Relaxed crystal structures

Cs2Bi2O5 (P1), relaxed in HSE06:
{"group": "P1", "cell": {"a": 5.864, "b": 6.611, "c": 6.955, "alpha": 64.74, "beta": 69.12, "gamma": 62.84}, "sites": [["Cs", "1a", 0, 0, 0], ["Cs", "1a", 0.233, 0.2809, 0.2716], ["Bi", "1a", 0.4106, 0.5381, 0.6155], ["Bi", "1a", 0.7613, 0.7669, 0.6983], ["O", "1a", 0.0447, 0.4818, 0.8528], ["O", "1a", 0.0936, 0.8619, 0.5082], ["O", "1a", 0.4891, 0.5811, 0.8633], ["O", "1a", 0.5573, 0.0463, 0.8035], ["O", "1a", 0.6882, 0.7584, 0.4385]]}

Cs2Bi2O5 (Imma), relaxed in HSE06:
{"group": "Imma", "cell": {"a": 6.224, "b": 17.339, "c": 6.262}, "sites": [["Cs", "8h", 0, 0.1184, 0.505], ["Bi", "4a", 0, 0, 0], ["Bi", "4e", 0, 0.25, 0.0339], ["O", "4c", 0.25, 0.25, 0.25], ["O", "8g", 0.25, 0.0015, 0.25], ["O", "8h", 0, 0.1205, 0.9955]]}
